Relaxed structures: Pa-3 RuTe2(111) on P63/mmc BaAgP(0001)

1 cell of RuTe2(111) on 4 of BaAgP(0001), with [1-10] along [1-210]; the film is strained by −1.2% and −1.2% in the plane and +0.9% along its normal. The learned potential PET-MAD placed the film on the substrate, for up to three pairs of terminations. DFT then relaxed up to 6 Å on each side of the interface, with the rest of the substrate held and the rest of the film rigid, and the same atoms of each slab alone.

The interface (20 Ag, 20 Ba, 20 P, 24 Ru and 48 Te atoms), relaxed in r2SCAN+rVV10:
132
Lattice="4.4837 7.7661 0 -8.9675 0 0 0 0 60.48" pbc="T T F"
Ba -4.486 0.079 7.779
Ba -0.002 0.079 7.779
Ag -4.486 5.013 9.422
Ag -0.002 5.013 9.422
P -2.243 6.474 9.472
P 2.241 6.474 9.472
Ag -6.725 1.42 9.68
Ag -2.241 1.42 9.68
P -4.484 2.541 9.821
P -0.001 2.541 9.821
Ba -2.244 3.928 11.813
Ba 2.24 3.928 11.813
Ba -4.487 7.725 11.841
Ba -0.003 7.725 11.841
P -6.726 1.294 14.046
P -2.242 1.294 14.046
Ag -4.484 2.589 14.046
Ag 0 2.589 14.046
P -4.484 5.177 14.046
P 0 5.177 14.046
Ag -2.242 6.472 14.046
Ag 2.242 6.472 14.046
Ba -4.484 0 16.263
Ba 0 0 16.263
Ba -2.242 3.883 16.263
Ba 2.242 3.883 16.263
Ag -6.726 1.294 18.479
Ag -2.242 1.294 18.479
P -4.484 2.589 18.479
P 0 2.589 18.479
Ag -4.484 5.177 18.479
Ag 0 5.177 18.479
P -2.242 6.472 18.479
P 2.242 6.472 18.479
Ba -4.484 0 20.695
Ba 0 0 20.695
Ba -2.242 3.883 20.695
Ba 2.242 3.883 20.695
P -6.726 1.294 22.911
P -2.242 1.294 22.911
Ag -4.484 2.589 22.911
Ag 0 2.589 22.911
P -4.484 5.177 22.911
P 0 5.177 22.911
Ag -2.242 6.472 22.911
Ag 2.242 6.472 22.911
Ba -4.482 0.044 25.245
Ba -0.031 0.067 25.248
Ba -2.263 3.853 25.231
Ba 2.206 3.86 25.229
P -2.276 6.451 27.164
P 2.195 6.451 27.246
P -4.513 2.625 27.373
P -0.039 2.629 27.397
Ag -4.528 5.325 27.425
Ag -0.018 5.3 27.487
Ag -6.697 1.193 27.569
Ag -2.214 1.209 27.699
Ba -6.703 3.847 29.569
Ba -2.367 4.088 29.551
Te -2.865 1.368 31.426
Te -4.649 5.959 31.392
Te 0.023 5.376 31.454
Te -6.961 1.564 32.119
Ru -0.396 2.808 32.729
Ru -4.709 3.082 32.727
Ru 1.999 6.783 32.74
Ru -2.299 6.674 32.773
Te -2.479 4.18 33.317
Te -1.334 0.874 34.147
Te -5.909 4.87 34.144
Te -0.161 6.843 34.193
Te -4.73 1.724 35.014
Te 0.794 3.479 35.008
Te -3.497 7.373 35.026
Te -2.473 4.186 36.096
Ru -6.959 1.601 36.435
Ru -2.47 1.592 36.463
Ru -4.722 5.482 36.463
Ru -0.227 5.488 36.47
Te 2.011 6.773 36.909
Te -0.229 1.572 37.858
Te -5.859 3.55 37.856
Te -1.33 7.442 37.856
Te -3.571 2.236 38.794
Te -0.236 4.211 38.793
Te -3.61 6.113 38.792
Te 2.013 6.776 39.741
Ru -4.712 0.305 40.197
Ru -0.229 0.303 40.195
Ru -2.474 4.187 40.193
Ru 2.008 4.186 40.193
Te -6.956 1.596 40.648
Te -1.33 2.265 41.595
Te -4.713 4.16 41.597
Te -1.375 6.138 41.595
Te -3.61 0.936 42.531
Te 0.912 4.825 42.533
Te -4.72 6.799 42.532
Te -6.955 1.599 43.48
Ru -4.713 2.891 43.934
Ru -0.228 2.893 43.936
Ru -2.476 6.775 43.932
Ru 2.01 6.776 43.932
Te -2.472 4.185 44.387
Te -1.375 0.961 45.334
Te -5.814 4.854 45.334
Te -0.229 6.749 45.336
Te -4.72 1.622 46.271
Te 0.874 3.524 46.27
Te -3.571 7.414 46.272
Te -2.471 4.187 47.219
Ru -6.958 1.599 47.671
Ru -2.476 1.597 47.671
Ru -4.712 5.482 47.675
Ru -0.229 5.48 47.673
Te 2.011 6.776 48.068
Te -0.228 1.511 49.094
Te -5.913 3.581 49.095
Te -1.277 7.473 49.098
Te -3.599 2.301 49.99
Te -0.274 4.154 49.99
Te -3.54 6.107 49.993
Te 2.01 6.775 50.853
Ru -0.233 0.212 51.326
Ru -4.633 0.351 51.33
Ru 1.932 4.23 51.324
Ru -2.472 4.183 51.407
Te -6.957 1.602 51.927
Te -4.769 4.988 52.645
Te -0.639 5.782 52.645
Te -2.014 1.801 52.651

The strained slab of Pa-3 RuTe2(111) alone (24 Ru and 48 Te atoms), relaxed in r2SCAN+rVV10:
72
Lattice="4.4837 7.7661 0 -8.9675 0 0 0 0 34.56" pbc="T T F"
Te -2.915 1.492 6.74
Te -4.704 5.978 6.744
Te 0.073 5.273 6.758
Te -7.014 1.663 7.353
Ru 1.964 6.812 7.907
Ru -0.407 2.894 7.979
Ru -4.768 3.071 7.993
Ru -2.424 6.767 7.983
Te -2.532 4.244 8.506
Te -1.392 0.936 9.359
Te -5.954 4.904 9.371
Te -0.236 6.878 9.364
Te -4.781 1.761 10.243
Te 0.741 3.533 10.244
Te -3.549 7.436 10.243
Te -2.527 4.244 11.288
Ru -2.527 1.648 11.671
Ru -7.012 1.656 11.654
Ru -4.773 5.541 11.672
Ru -0.281 5.542 11.673
Te 1.957 6.83 12.121
Te -0.284 1.628 13.069
Te -5.914 3.606 13.068
Te -1.384 7.499 13.068
Te -3.626 2.293 14.006
Te -0.291 4.267 14.005
Te -3.664 6.17 14.004
Te 1.958 6.833 14.953
Ru -4.766 0.361 15.409
Ru -0.284 0.359 15.407
Ru -2.529 4.244 15.405
Ru 1.954 4.243 15.405
Te -7.011 1.653 15.86
Te -1.384 2.322 16.807
Te -4.768 4.217 16.808
Te -1.43 6.195 16.807
Te -3.664 0.992 17.743
Te 0.858 4.882 17.745
Te -4.774 6.856 17.744
Te -7.009 1.655 18.692
Ru -4.768 2.948 19.146
Ru -0.283 2.95 19.147
Ru -2.53 6.831 19.144
Ru 1.955 6.833 19.143
Te -2.527 4.241 19.599
Te -1.43 1.018 20.545
Te -5.868 4.91 20.546
Te -0.284 6.806 20.547
Te -4.774 1.679 21.483
Te 0.82 3.581 21.482
Te -3.626 7.47 21.484
Te -2.526 4.244 22.431
Ru -7.012 1.655 22.882
Ru -2.53 1.654 22.883
Ru -4.766 5.539 22.887
Ru -0.284 5.537 22.884
Te 1.957 6.833 23.28
Te -0.282 1.567 24.305
Te -5.967 3.637 24.306
Te -1.332 7.53 24.31
Te -3.654 2.358 25.202
Te -0.329 4.21 25.202
Te -3.594 6.164 25.204
Te 1.955 6.832 26.065
Ru -0.287 0.269 26.538
Ru -4.687 0.408 26.542
Ru 1.877 4.287 26.536
Ru -2.526 4.24 26.619
Te -7.011 1.659 27.139
Te -2.068 1.858 27.863
Te -4.824 5.045 27.856
Te -0.694 5.838 27.856

The interface (20 Ag, 20 Ba, 20 P, 24 Ru and 48 Te atoms), relaxed in r2SCAN+rVV10:
132
Lattice="4.4837 7.7661 0 -8.9675 0 0 0 0 60.48" pbc="T T F"
Ba -4.486 0.079 7.671
Ba -0.002 0.079 7.671
Ag -4.486 5.013 9.315
Ag -0.002 5.013 9.315
P -2.243 6.474 9.365
P 2.241 6.474 9.365
Ag -6.725 1.42 9.573
Ag -2.241 1.42 9.573
P -4.484 2.541 9.714
P -0.001 2.541 9.714
Ba -2.244 3.928 11.706
Ba 2.24 3.928 11.706
Ba -4.487 7.725 11.734
Ba -0.003 7.725 11.734
P -6.726 1.294 13.939
P -2.242 1.294 13.939
Ag -4.484 2.589 13.939
Ag 0 2.589 13.939
P -4.484 5.177 13.939
P 0 5.177 13.939
Ag -2.242 6.472 13.939
Ag 2.242 6.472 13.939
Ba -4.484 0 16.155
Ba 0 0 16.155
Ba -2.242 3.883 16.155
Ba 2.242 3.883 16.155
Ag -6.726 1.294 18.371
Ag -2.242 1.294 18.371
P -4.484 2.589 18.371
P 0 2.589 18.371
Ag -4.484 5.177 18.371
Ag 0 5.177 18.371
P -2.242 6.472 18.371
P 2.242 6.472 18.371
Ba -4.484 0 20.588
Ba 0 0 20.588
Ba -2.242 3.883 20.588
Ba 2.242 3.883 20.588
P -6.726 1.294 22.804
P -2.242 1.294 22.804
Ag -4.484 2.589 22.804
Ag 0 2.589 22.804
P -4.484 5.177 22.804
P 0 5.177 22.804
Ag -2.242 6.472 22.804
Ag 2.242 6.472 22.804
Ba -4.46 0.014 25.111
Ba -0.012 0.041 25.115
Ba -6.739 3.841 25.095
Ba -2.238 3.833 25.098
P -2.237 6.414 27.026
P 2.231 6.408 27.107
P -4.475 2.583 27.197
P -0.001 2.585 27.234
Ag -4.488 5.308 27.3
Ag -6.674 1.148 27.413
Ag 0.022 5.274 27.368
Ag -2.188 1.147 27.567
Ba -2.301 3.98 29.346
Ba -6.622 3.757 29.379
Te -2.742 1.21 31.122
Te -4.529 5.86 31.12
Te 0.114 5.283 31.177
Te -6.825 1.405 31.82
Ru -0.262 2.663 32.449
Ru -4.582 2.921 32.452
Ru -2.168 6.524 32.488
Ru 2.128 6.64 32.455
Te -2.35 4.027 33.029
Te -1.201 0.73 33.855
Te -5.776 4.721 33.856
Te -0.03 6.69 33.916
Te -4.597 1.57 34.726
Te 0.931 3.326 34.717
Te -3.368 7.224 34.74
Te -2.338 4.035 35.808
Ru -6.824 1.448 36.149
Ru -2.335 1.441 36.174
Ru -4.589 5.33 36.177
Ru -0.09 5.334 36.186
Te 2.147 6.625 36.621
Te -0.094 1.42 37.568
Te -5.73 3.397 37.569
Te -1.196 7.285 37.57
Te -3.438 2.087 38.504
Te -0.1 4.058 38.507
Te -3.478 5.96 38.505
Te 2.144 6.625 39.454
Ru -0.095 0.149 39.905
Ru -4.58 0.153 39.907
Ru -2.338 4.033 39.905
Ru 2.143 4.037 39.909
Te -6.821 1.447 40.36
Te -1.196 2.108 41.309
Te -4.577 4.009 41.307
Te -1.246 5.985 41.308
Te -3.478 0.782 42.244
Te 1.045 4.676 42.243
Te -4.584 6.647 42.246
Te -6.824 1.447 43.193
Ru -4.578 2.738 43.644
Ru -0.097 2.742 43.646
Ru -2.341 6.625 43.648
Ru 2.145 6.622 43.644
Te -2.337 4.036 44.099
Te -1.246 0.808 45.047
Te -5.679 4.696 45.048
Te -0.094 6.598 45.046
Te -4.584 1.47 45.985
Te 1.006 3.371 45.983
Te -3.438 7.264 45.982
Te -2.34 4.036 46.932
Ru -6.822 1.444 47.383
Ru -2.341 1.448 47.387
Ru -4.58 5.331 47.385
Ru -0.095 5.327 47.383
Te 2.151 6.619 47.852
Te -0.087 1.353 48.815
Te -5.777 3.436 48.811
Te -1.172 7.305 48.753
Te -3.45 2.131 49.712
Te -0.147 4.025 49.657
Te -3.418 5.918 49.733
Te 2.065 6.654 50.732
Ru -4.596 0.272 50.944
Ru -0.068 0.08 51.067
Ru -2.307 3.954 51.107
Ru 1.99 4.047 51.123
Te -6.807 1.425 51.614
Te -4.594 4.741 52.385
Te -1.406 1.816 52.59
Te -0.071 4.292 52.875

The strained slab of Pa-3 RuTe2(111) alone (24 Ru and 48 Te atoms), relaxed in r2SCAN+rVV10:
72
Lattice="4.4837 7.7661 0 -8.9675 0 0 0 0 35.84" pbc="T T F"
Te -2.751 1.225 7.114
Te 0.314 5.016 7.126
Te -4.496 5.769 7.114
Te -6.8 1.419 7.734
Ru 2.173 6.573 8.29
Ru -0.181 2.659 8.366
Ru -4.558 2.821 8.379
Ru -2.223 6.536 8.373
Te -2.319 4.003 8.882
Te -1.186 0.701 9.74
Te -0.026 6.634 9.744
Te -5.736 4.668 9.753
Te -4.569 1.517 10.631
Te 0.959 3.297 10.632
Te -3.342 7.2 10.631
Te -2.316 4.007 11.669
Ru -6.8 1.417 12.041
Ru -2.315 1.411 12.055
Ru -4.562 5.303 12.057
Ru -0.068 5.304 12.057
Te 2.17 6.596 12.506
Te -0.071 1.391 13.453
Te -5.707 3.368 13.453
Te -1.173 7.256 13.454
Te -3.416 2.058 14.389
Te -0.077 4.029 14.391
Te -3.455 5.931 14.39
Te 2.167 6.596 15.338
Ru -4.558 0.124 15.792
Ru -0.072 0.12 15.79
Ru -2.316 4.004 15.789
Ru 2.166 4.008 15.793
Te -6.798 1.418 16.245
Te -1.173 2.079 17.193
Te -4.554 3.98 17.191
Te -1.223 5.956 17.192
Te -3.455 0.753 18.129
Te 1.068 4.647 18.128
Te -4.561 6.618 18.13
Te -6.801 1.418 19.077
Ru -4.556 2.709 19.529
Ru -0.074 2.713 19.53
Ru -2.318 6.596 19.532
Ru 2.168 6.593 19.528
Te -2.314 4.007 19.984
Te -1.223 0.779 20.931
Te -5.657 4.667 20.932
Te -0.071 6.569 20.93
Te -4.561 1.441 21.869
Te 1.029 3.342 21.867
Te -3.416 7.235 21.866
Te -2.317 4.007 22.816
Ru -6.799 1.415 23.267
Ru -2.318 1.419 23.271
Ru -4.558 5.302 23.269
Ru -0.072 5.298 23.268
Te 2.173 6.59 23.737
Te -1.149 7.276 24.637
Te -0.065 1.323 24.7
Te -5.754 3.407 24.696
Te -0.125 3.996 25.541
Te -3.427 2.102 25.596
Te -3.395 5.889 25.617
Te 2.088 6.625 26.616
Ru -4.574 0.243 26.829
Ru -0.046 0.051 26.951
Ru -2.284 3.925 26.991
Ru 2.013 4.018 27.008
Te -6.784 1.396 27.498
Te -4.572 4.712 28.269
Te -1.383 1.787 28.474
Te -0.049 4.263 28.759
